Relaxed point defects in Cs4Cd3Mg3Te8 (I222)

Each is one defect in a periodic cell, named by the atoms that it adds and removes. Nearby atoms may have rearranged, and its site needn't be the most stable one. Unless it was free, the lattice is the bulk crystal's, which may come from another functional.

Na in place of one Mg atom (Cd9Cs12Mg8NaTe24, charge +1), loosely relaxed in r2SCAN+rVV10:
54
Lattice="0 13.0575 0 9.9931 6.5287 -7.7793 -9.9931 6.5287 -7.7793" pbc="T T T"
Cd 0.059 22.58 -15.509
Te -1.515 14.778 -13.975
Te 1.933 17.852 -13.932
Te -1.81 21.281 -13.869
Te 1.628 24.387 -13.811
Cs -1.779 11.503 -11.789
Cs 1.79 14.664 -11.758
Cs -1.483 18.077 -11.682
Cs 1.593 21.069 -11.722
Cs 5.087 17.945 -11.567
Cs -4.954 21.203 -11.597
Te -1.603 14.836 -9.767
Te 5.305 14.692 -9.507
Te 1.799 17.793 -9.461
Te -1.558 8.392 -9.359
Te 4.736 8.368 -9.418
Te -5.04 11.348 -9.375
Te -4.903 18.043 -9.445
Te 1.497 12.08 -8.795
Cd -3.286 16.222 -7.984
Mg -0.015 16.245 -8.023
Cd 3.371 15.918 -7.906
Cd -3.125 6.53 -7.78
Cd 3.237 6.531 -7.775
Mg -6.592 9.522 -7.797
Mg 6.672 9.614 -7.804
Mg -6.62 13.054 -7.783
Na -2.888 13.052 -7.796
Mg 6.749 13.056 -7.779
Mg 6.675 16.497 -7.764
Mg -6.59 16.584 -7.772
Cd -9.893 19.582 -7.778
Cd 3.36 10.2 -7.655
Cd -3.293 9.892 -7.572
Mg -0.022 9.872 -7.531
Te 1.507 14.043 -6.756
Te -5.041 14.76 -6.193
Te -1.555 17.729 -6.201
Te -4.912 8.067 -6.117
Te 1.79 8.323 -6.092
Te 5.304 11.415 -6.056
Te 4.747 17.751 -6.143
Te -1.615 11.287 -5.795
Cs -4.951 4.901 -3.969
Cs 5.1 8.164 -3.997
Cs -1.482 8.041 -3.882
Cs 1.601 5.036 -3.84
Cs 1.781 11.446 -3.801
Cs -1.78 14.611 -3.771
Te 1.628 1.719 -1.75
Te -1.806 4.836 -1.691
Te 1.932 8.254 -1.636
Te -1.508 11.331 -1.588
Cd 0.056 3.525 -0.053

Na in place of one Mg atom (Cd9Cs12Mg8NaTe24, atomic moments summing to 0.5 μB), relaxed in r2SCAN+rVV10:
54
Lattice="0 13.0575 0 9.9931 6.5287 -7.7793 -9.9931 6.5287 -7.7793" pbc="T T T"
Te -1.481 14.773 -13.939
Te 1.914 17.89 -13.882
Te -1.796 21.278 -13.872
Te 1.63 24.377 -13.848
Cs -1.69 11.496 -11.698
Cs -1.491 18.092 -11.67
Cs 4.938 11.433 -11.65
Cs 1.789 14.65 -11.648
Cs 5.104 17.948 -11.57
Cs 1.611 21.19 -11.56
Te -1.601 14.88 -9.725
Te 5.291 14.737 -9.458
Te -4.952 18.049 -9.484
Te -1.652 8.334 -9.376
Te 4.879 8.271 -9.434
Te -5.062 11.342 -9.358
Te 1.801 17.82 -9.43
Te 1.497 11.819 -9.026
Cd -3.316 16.253 -7.987
Mg 0.003 16.27 -7.92
Cd -3.222 6.534 -7.777
Cd 3.3 6.527 -7.778
Mg 6.716 9.585 -7.799
Cd -9.927 10.071 -7.807
Cd 3.367 10.145 -7.777
Mg -6.654 13.056 -7.783
Na -2.88 13.059 -7.783
Mg 6.743 13.053 -7.779
Cd -9.926 16.035 -7.756
Cd 3.368 15.961 -7.782
Mg 6.715 16.522 -7.767
Mg -6.617 16.568 -7.818
Cd -9.897 19.58 -7.781
Mg -6.616 9.545 -7.748
Cd -3.315 9.866 -7.569
Mg 0.007 9.85 -7.644
Te 1.488 14.298 -6.534
Te -5.068 14.771 -6.206
Te -1.651 17.786 -6.186
Te -4.957 8.073 -6.072
Te 1.793 8.289 -6.131
Te 5.293 11.365 -6.101
Te 4.881 17.839 -6.127
Te -1.596 11.244 -5.841
Cs 1.611 4.92 -3.997
Cs 5.109 8.156 -3.995
Cs -1.494 8.03 -3.894
Cs 1.789 11.462 -3.917
Cs -1.684 14.62 -3.86
Cs 4.944 14.677 -3.91
Te 1.634 1.728 -1.712
Te -1.792 4.835 -1.692
Te 1.915 8.222 -1.685
Te -1.478 11.33 -1.628

Na in place of one Mg atom (Cd24Cs32Mg23NaTe64, charge -1), relaxed in r2SCAN+rVV10:
144
Lattice="-13.3241 13.0575 0 13.3241 13.0575 0 0 13.0575 -15.5585" pbc="T T T"
Cd 0.004 16.61 -15.555
Cd -6.662 22.557 -15.557
Mg 9.996 23.047 -15.555
Mg -9.993 29.18 -15.556
Cd -0.001 35.62 -15.553
Cd -0.002 26.113 -15.543
Te -1.546 14.779 -13.908
Te -4.799 17.902 -13.886
Te 1.865 17.899 -13.88
Te -8.521 21.266 -13.885
Te -1.854 21.267 -13.888
Te 4.805 21.262 -13.882
Te -11.772 24.399 -13.91
Te -5.109 24.394 -13.894
Te 1.563 24.384 -13.882
Te 8.222 24.392 -13.892
Te -8.216 27.841 -13.889
Te -1.556 27.85 -13.88
Te 5.115 27.839 -13.893
Te -4.8 30.964 -13.884
Te 1.859 30.96 -13.888
Te -1.859 34.327 -13.878
Cs -4.846 14.658 -11.674
Cs -8.48 24.514 -11.674
Cs -1.784 24.532 -11.716
Cs 4.89 24.521 -11.697
Cs -4.888 27.708 -11.696
Cs 1.786 27.697 -11.714
Cs -1.768 11.488 -11.62
Cs 1.768 14.626 -11.615
Cs -8.214 17.99 -11.648
Cs -1.543 18.041 -11.643
Cs 5.109 17.999 -11.607
Cs -5.113 21.185 -11.648
Cs 1.551 21.167 -11.62
Cs 8.216 21.177 -11.605
Cs -1.55 31.066 -11.619
Cs 1.542 34.195 -11.639
Te 1.511 11.222 -9.563
Te -1.52 14.897 -9.573
Te -4.959 17.927 -9.459
Te -8.373 21.249 -9.458
Te -5.193 24.443 -9.459
Te 1.47 24.437 -9.455
Te -1.473 27.788 -9.459
Te 5.188 27.782 -9.462
Te 1.777 30.903 -9.45
Te 5.18 14.759 -9.428
Te 8.445 17.846 -9.449
Te 1.793 17.893 -9.432
Te -1.783 21.328 -9.445
Te 4.874 21.329 -9.446
Te 11.525 21.284 -9.426
Te 8.14 24.414 -9.426
Mg -0.001 9.619 -7.776
Cd 3.337 10.051 -7.844
Mg -6.651 13.058 -7.778
Na -0.012 13.058 -7.78
Mg 6.649 13.058 -7.778
Cd -3.341 16.067 -7.847
Mg -6.669 16.527 -7.791
Mg 0 16.494 -7.784
Mg 6.667 16.527 -7.768
Cd -9.981 19.583 -7.791
Cd -3.348 19.588 -7.791
Cd 3.345 19.589 -7.766
Cd 9.975 19.584 -7.766
Mg -6.658 22.643 -7.789
Mg 6.656 22.646 -7.766
Mg -0.001 22.656 -7.777
Cd -3.334 23.155 -7.781
Cd 3.333 23.155 -7.772
Mg 0 26.115 -7.779
Cd -3.333 29.076 -7.777
Cd 3.332 29.078 -7.786
Mg -0.001 29.573 -7.781
Cd -3.341 10.05 -7.708
Cd 3.338 16.067 -7.713
Te 1.797 8.225 -6.126
Te 5.183 11.356 -6.129
Te 8.136 14.727 -6.096
Te -5.182 14.76 -6.129
Te -8.448 17.845 -6.111
Te 11.543 17.845 -6.114
Te -1.793 17.889 -6.131
Te 4.957 17.925 -6.1
Te 8.368 21.247 -6.098
Te -4.875 21.328 -6.108
Te 1.781 21.328 -6.109
Te -1.47 24.44 -6.099
Te 5.191 24.447 -6.094
Te 1.472 27.793 -6.102
Te -1.515 11.22 -5.987
Te 1.514 14.892 -5.995
Cs -5.107 17.997 -3.953
Cs -8.216 21.174 -3.951
Cs 1.551 4.948 -3.938
Cs -1.543 8.075 -3.914
Cs -4.845 11.458 -3.882
Cs 1.768 11.49 -3.942
Cs -1.769 14.628 -3.939
Cs -8.436 14.651 -3.861
Cs 4.843 14.658 -3.884
Cs 1.544 18.035 -3.92
Cs 8.212 17.986 -3.909
Cs -1.55 21.164 -3.937
Cs 5.11 21.183 -3.908
Cs -4.889 24.523 -3.861
Cs 11.539 14.64 -3.843
Cs 1.786 24.533 -3.844
Te -1.857 4.845 -1.67
Te -4.801 8.212 -1.672
Te 1.862 8.215 -1.679
Te -8.214 11.335 -1.663
Te 5.105 11.331 -1.668
Te -11.764 14.788 -1.677
Te -5.106 14.78 -1.667
Te 8.211 14.778 -1.664
Te -8.523 17.909 -1.676
Te -1.864 17.901 -1.68
Te 4.799 17.905 -1.674
Te -4.803 21.266 -1.676
Te 1.855 21.269 -1.671
Te -1.56 24.381 -1.677
Te -1.551 11.337 -1.649
Te 1.547 14.774 -1.649
Mg -3.332 6.529 0
Mg 3.325 6.529 0
Cd 0.004 9.505 -0.003
Cd 6.663 9.502 0.002
Mg -9.993 9.993 0.001
Mg -3.329 9.994 0.001
Mg 3.331 9.99 -0.002
Cd -6.663 13.061 0.001
Cd 6.661 13.052 0
Mg -3.329 16.122 -0.003
Mg 3.331 16.119 -0.001
Mg 9.995 16.119 0
Cd -6.661 16.613 -0.001
Cd -0.002 16.611 -0.004
Cd 6.662 16.617 -0.001
Mg -3.326 19.587 0
Mg 3.329 19.587 0
Cd -0.002 26.115 -0.014
